Relaxed structures from a DFT study of the gas-phase protolysis TiCl4 + H2O2 → Ti(OOH)Cl3 + HCl

They can include metastable forms and fragments. Learned potentials proposed many of the starting structures.

The reactants' complex (4 Cl, 2 H, 2 O and 1 Ti atoms, singlet), relaxed in ωB97X-D3(BJ):
9
pbc="F F F"
Ti -0.055 -0.118 1.084
Cl -0.683 -0.651 3.086
Cl 1.875 -1.092 0.992
Cl -0.135 2.071 1.281
Cl -1.66 -1.151 -0.041
O 0.517 0.612 -1.039
H 0.047 1.416 -1.319
O 0.423 -0.258 -2.154
H -0.328 -0.828 -1.89
